Relaxed crystal structures

Rb2ErCl5 (Pnma), relaxed in r2SCAN+rVV10:
{"group": "Pnma", "cell": {"a": 9.161, "b": 7.232, "c": 14.556}, "sites": [["Rb", "4c", 0.0374, 0.25, 0.2059], ["Rb", "4c", 0.3212, 0.25, 0.9131], ["Er", "4c", 0.3079, 0.25, 0.5634], ["Cl", "4a", 0, 0, 0], ["Cl", "4c", 0.2169, 0.25, 0.3941], ["Cl", "4c", 0.47, 0.25, 0.7067], ["Cl", "8d", 0.1446, 0.5122, 0.6137]]}

Rb2ErGaF6 (Fm-3m), relaxed in r2SCAN+rVV10:
{"group": "Fm-3m", "cell": {"a": 9.132}, "sites": [["Rb", "8c", 0.25, 0.25, 0.25], ["Ga", "4b", 0.5, 0.5, 0.5], ["Er", "4a", 0, 0, 0], ["F", "24e", 0.2328, 0, 0]]}

Rb7Na3Er4GeF24 (R3), relaxed in r2SCAN+rVV10:
{"group": "R3", "cell": {"a": 12.437, "c": 14.958}, "sites": [["Ge", "3a", 0, 0, -0.001], ["Er", "3a", 0, 0, 0.4921], ["Er", "9b", 0.341, 0.1671, 0.1696], ["Na", "9b", 0.6657, 0.8328, 0.3328], ["Rb", "3a", 0, 0, 0.7388], ["Rb", "9b", 0.6563, 0.8329, 0.0871], ["Rb", "9b", 0.3478, 0.1777, 0.9156], ["F", "9b", 0.16, 0.0801, 0.5784], ["F", "9b", 0.8297, 0.9133, 0.4222], ["F", "9b", 0.1997, 0.0722, 0.0742], ["F", "9b", 0.518, 0.2745, 0.25], ["F", "9b", 0.2664, 0.2567, 0.2481], ["F", "9b", 0.445, 0.1029, 0.0982], ["F", "9b", 0.2826, 0.0152, 0.2587], ["F", "9b", 0.411, 0.3244, 0.0841]]}

RbErSbF7 (Cmcm), relaxed in r2SCAN+rVV10:
{"group": "Cmcm", "cell": {"a": 6.925, "b": 11.458, "c": 8.589}, "sites": [["Rb", "4a", 0, 0, 0], ["Er", "4c", 0, 0.3291, 0.25], ["Sb", "4c", 0, 0.7014, 0.25], ["F", "4c", 0, 0.5261, 0.25], ["F", "8g", 0.2936, 0.3871, 0.25], ["F", "8g", 0.1867, 0.1673, 0.25], ["F", "8f", 0, 0.3264, 0.5001]]}

RbErSbF7 (P-1), relaxed in r2SCAN+rVV10:
{"group": "P-1", "cell": {"a": 6.518, "b": 6.705, "c": 8.238, "alpha": 97.18, "beta": 89, "gamma": 117.84}, "sites": [["Rb", "1a", 0, 0, 0], ["Rb", "1b", 0, 0, 0.5], ["Er", "2i", 0.6993, 0.3555, 0.2386], ["Sb", "2i", 0.3202, 0.7217, 0.2722], ["F", "2i", 0.7589, 0.4872, 0.4882], ["F", "2i", 0.6614, 0.2485, -0.0306], ["F", "2i", 0.5212, 0.5653, 0.2034], ["F", "2i", 0.9741, 0.7063, 0.2188], ["F", "2i", 0.3467, 0.1197, 0.2613], ["F", "2i", 0.0694, 0.3963, 0.1946], ["F", "2i", 0.7032, 1.0391, 0.2685]]}

Rb2Er(SeO3)F3 (R3m), relaxed in r2SCAN+rVV10:
{"group": "R3m", "cell": {"a": 6.02, "c": 15.687}, "sites": [["Er", "3a", 0, 0, 0], ["Se", "3a", 0, 0, 0.4578], ["Rb", "3a", 0, 0, 0.7344], ["Rb", "3a", 0, 0, 0.2346], ["O", "9b", 0.1862, -0.1862, 0.0737], ["F", "9b", -0.1582, 0.1582, -0.0815]]}

Rb4NaEr2(SeO3)F9 (R3m), relaxed in r2SCAN+rVV10:
{"group": "R3m", "cell": {"a": 6.067, "c": 30.864}, "sites": [["Er", "3a", 0, 0, 0], ["Er", "3a", 0, 0, 0.4984], ["Se", "3a", 0, 0, 0.7282], ["Na", "3a", 0, 0, 0.2497], ["Rb", "3a", 0, 0, 0.3727], ["Rb", "3a", 0, 0, 0.1261], ["Rb", "3a", 0, 0, 0.8724], ["Rb", "3a", 0, 0, 0.6157], ["O", "9b", -0.1867, 0.1867, 0.0358], ["F", "9b", 0.494, -0.494, 0.1245], ["F", "9b", 0.1683, -0.1683, 0.2056], ["F", "9b", 0.1593, -0.1593, -0.0419]]}

Rb3NaEr2(IO3)F9 (R3m), relaxed in r2SCAN:
{"group": "R3m", "cell": {"a": 6.116, "c": 31.163}, "sites": [["Er", "3a", 0, 0, 0], ["Er", "3a", 0, 0, 0.4993], ["I", "3a", 0, 0, 0.7336], ["Na", "3a", 0, 0, 0.2525], ["Rb", "3a", 0, 0, 0.1294], ["Rb", "3a", 0, 0, 0.8774], ["Rb", "3a", 0, 0, 0.6167], ["O", "9b", -0.1823, 0.1823, 0.0389], ["F", "9b", 0.4999, -0.4999, 0.1281], ["F", "9b", 0.1701, -0.1701, 0.2063], ["F", "9b", 0.1535, -0.1535, -0.0428]]}

Rb3NaEr2(IO3)F9 (R3m), relaxed in r2SCAN:
{"group": "R3m", "cell": {"a": 6.204, "c": 30.172}, "sites": [["Er", "3a", 0, 0, 0], ["Er", "3a", 0, 0, 0.4939], ["I", "3a", 0, 0, 0.7337], ["Na", "3a", 0, 0, 0.2436], ["Rb", "3a", 0, 0, 0.3675], ["Rb", "3a", 0, 0, 0.87], ["Rb", "3a", 0, 0, 0.6133], ["O", "9b", -0.1864, 0.1864, 0.0355], ["F", "9b", 0.4895, -0.4895, 0.1167], ["F", "9b", 0.1774, -0.1774, 0.2043], ["F", "9b", 0.1577, -0.1577, -0.0419]]}

Rb5Na2Er3(IO3)F15 (P3m1), relaxed in r2SCAN+rVV10:
{"group": "P3m1", "cell": {"a": 6.165, "c": 14.999}, "sites": [["Er", "1a", 0, 0, 0], ["Er", "1b", "1/3", "2/3", 0.3218], ["Er", "1c", "2/3", "1/3", 0.6548], ["I", "1c", "2/3", "1/3", 0.1345], ["Na", "1a", 0, 0, 0.4841], ["Na", "1b", "1/3", "2/3", 0.8261], ["Rb", "1b", "1/3", "2/3", 0.0689], ["Rb", "1c", "2/3", "1/3", 0.4046], ["Rb", "1b", "1/3", "2/3", 0.5696], ["Rb", "1a", 0, 0, 0.7385], ["Rb", "1c", "2/3", "1/3", 0.8933], ["O", "3d", -0.1861, 0.1861, 0.0701], ["F", "3d", 0.4889, -0.4889, 0.2313], ["F", "3d", 0.1769, -0.1769, 0.4077], ["F", "3d", 0.8307, -0.8307, 0.5756], ["F", "3d", 0.5049, -0.5049, 0.7397], ["F", "3d", 0.1582, -0.1582, 0.9147]]}

Rb7Na3Er4(IO3)F21 (R3), relaxed in r2SCAN+rVV10:
{"group": "R3", "cell": {"a": 12.404, "c": 14.991}, "sites": [["I", "3a", 0, 0, -0.0169], ["Er", "3a", 0, 0, 0.4899], ["Er", "9b", 0.343, 0.1701, 0.1709], ["Na", "9b", 0.6657, 0.8329, 0.3318], ["Rb", "3a", 0, 0, 0.7338], ["Rb", "9b", 0.6586, 0.8315, 0.088], ["Rb", "9b", 0.3497, 0.1764, 0.9162], ["F", "9b", 0.1595, 0.0797, 0.577], ["F", "9b", 0.8287, 0.9138, 0.4215], ["F", "9b", 0.1924, 0.082, 0.0788], ["O", "9b", 0.5199, 0.2696, 0.2559], ["F", "9b", 0.2682, 0.2605, 0.2481], ["F", "9b", 0.435, 0.0986, 0.0923], ["F", "9b", 0.2776, 0.012, 0.2546], ["F", "9b", 0.4168, 0.3269, 0.0848]]}

Rb7Na3Er4(IO3)F21 (R3m), relaxed in r2SCAN+rVV10:
{"group": "R3m", "cell": {"a": 6.164, "c": 60.071}, "sites": [["Er", "3a", 0, 0, 0], ["Er", "3a", 0, 0, 0.7468], ["Er", "3a", 0, 0, 0.4969], ["Er", "3a", 0, 0, 0.2471], ["I", "3a", 0, 0, 0.3668], ["Na", "3a", 0, 0, 0.1207], ["Na", "3a", 0, 0, 0.872], ["Na", "3a", 0, 0, 0.6232], ["Rb", "3a", 0, 0, 0.6838], ["Rb", "3a", 0, 0, 0.4347], ["Rb", "3a", 0, 0, 0.8088], ["Rb", "3a", 0, 0, 0.1835], ["Rb", "3a", 0, 0, 0.5591], ["Rb", "3a", 0, 0, 0.9351], ["Rb", "3a", 0, 0, 0.3067], ["O", "9b", 0.1862, -0.1862, 0.0173], ["F", "9b", 0.5115, -0.5115, 0.0573], ["F", "9b", -0.1767, 0.1767, 0.1015], ["F", "9b", 0.1697, -0.1697, 0.1434], ["F", "9b", 0.4948, -0.4948, 0.1845], ["F", "9b", -0.1641, 0.1641, 0.2273], ["F", "9b", 0.1621, -0.1621, 0.2682], ["F", "9b", -0.1578, 0.1578, -0.0215]]}

Rb7Na3Er4(IO3)F21 (R3m), relaxed in r2SCAN+rVV10:
{"group": "R3m", "cell": {"a": 6.118, "c": 61.214}, "sites": [["Er", "3a", 0, 0, 0], ["Er", "3a", 0, 0, 0.7506], ["Er", "3a", 0, 0, 0.5003], ["Er", "3a", 0, 0, 0.2495], ["I", "3a", 0, 0, 0.3673], ["Na", "3a", 0, 0, 0.1256], ["Na", "3a", 0, 0, 0.875], ["Na", "3a", 0, 0, 0.626], ["Rb", "3a", 0, 0, 0.0647], ["Rb", "3a", 0, 0, 0.4389], ["Rb", "3a", 0, 0, 0.813], ["Rb", "3a", 0, 0, 0.188], ["Rb", "3a", 0, 0, 0.5627], ["Rb", "3a", 0, 0, 0.9379], ["Rb", "3a", 0, 0, 0.3083], ["O", "9b", 0.182, -0.182, 0.0198], ["F", "9b", 0.4996, -0.4996, 0.0648], ["F", "9b", -0.1699, 0.1699, 0.1041], ["F", "9b", 0.1706, -0.1706, 0.1465], ["F", "9b", 0.4973, -0.4973, 0.1869], ["F", "9b", -0.1626, 0.1626, 0.2292], ["F", "9b", 0.1639, -0.1639, 0.2697], ["F", "9b", -0.1537, 0.1537, -0.0216]]}
